Relaxed structures from a DFT study of the aqueous oxidation of the Ge-Si bond of Ge(SiH3)(OH)2-SiH3 (a cluster model of SiGe) by ClO⁻; 3 further explicit waters

They can include metastable forms and fragments. Learned potentials proposed many of the starting structures.

The reactants' complex (1 Cl, 1 Ge, 14 H, 6 O and 2 Si atoms, charge -1, singlet), relaxed in B3LYP-D4 in a continuum of water:
24
pbc="F F F"
O 0.761 -1.92 1.687
Ge 1.255 -0.564 0.576
O 0.269 0.886 1.078
Si 3.518 -0.023 1.155
Si 0.656 -1.143 -1.686
O -2.251 0.302 0.514
Cl -3.292 0.986 1.673
O -1.902 -2.263 1.058
O -2.27 1.738 -1.72
O 0.257 2.766 -1.022
H -0.181 -2.158 1.501
H -0.706 0.704 0.906
H 4.405 -1.167 0.827
H 3.943 1.17 0.381
H 3.596 0.27 2.609
H -0.818 -1.093 -1.845
H 1.139 -2.516 -1.985
H 1.288 -0.189 -2.631
H -2.08 -1.302 0.827
H -2.032 -2.749 0.23
H -2.976 2.397 -1.653
H -2.329 1.2 -0.876
H -0.625 2.492 -1.36
H 0.378 2.177 -0.244

The products' complex (1 Cl, 1 Ge, 14 H, 6 O and 2 Si atoms, charge -1, singlet), relaxed in B3LYP-D4 in a continuum of water:
24
pbc="F F F"
O 1.642 -1.074 -0.441
Ge -0.12 -1.211 -0.207
O -1.001 -0.244 -1.429
Si -0.805 -3.502 -0.259
Si -1.398 -0.744 2.695
O -0.451 -0.396 1.387
Cl -1.325 2.878 -1.227
O 1.34 2.456 -2.825
O 0.535 2.245 1.238
O 2.551 1.473 -0.509
H 1.98 -0.135 -0.482
H -1.038 0.731 -1.269
H -0.4 -4.062 -1.569
H -0.126 -4.207 0.851
H -2.276 -3.548 -0.097
H -2.594 0.134 2.708
H -1.835 -2.162 2.636
H -0.608 -0.515 3.929
H 0.465 2.618 -2.398
H 1.177 1.73 -3.447
H -0.069 2.563 0.529
H 0.232 1.325 1.389
H 1.922 1.829 0.163
H 2.202 1.819 -1.364

An intermediate (1 Cl, 1 Ge, 14 H, 6 O and 2 Si atoms, charge -1, singlet), relaxed in B3LYP-D4 in a continuum of water:
24
pbc="F F F"
O -0.371 1.391 1.36
Ge -1.333 0.131 0.434
O -0.888 -1.476 1.192
Si -3.572 0.49 1.238
Si -1.124 0.251 -2.001
O 0.811 -0.142 -1.658
Cl 1.797 -0.256 -3.07
O 3.348 -0.769 1.474
O 1.49 -2.253 -0.033
O 2.157 1.32 0.145
H 0.538 1.479 0.998
H -0.049 -1.829 0.811
H -4.059 1.832 0.825
H -4.489 -0.537 0.678
H -3.618 0.406 2.722
H -0.683 1.508 -2.669
H -2.639 0.544 -2.073
H -1.158 -0.984 -2.834
H 3.003 0.057 1.058
H 3.088 -0.706 2.406
H 2.175 -1.838 0.538
H 1.277 -1.548 -0.69
H 1.707 0.838 -0.601
H 2.59 2.091 -0.25
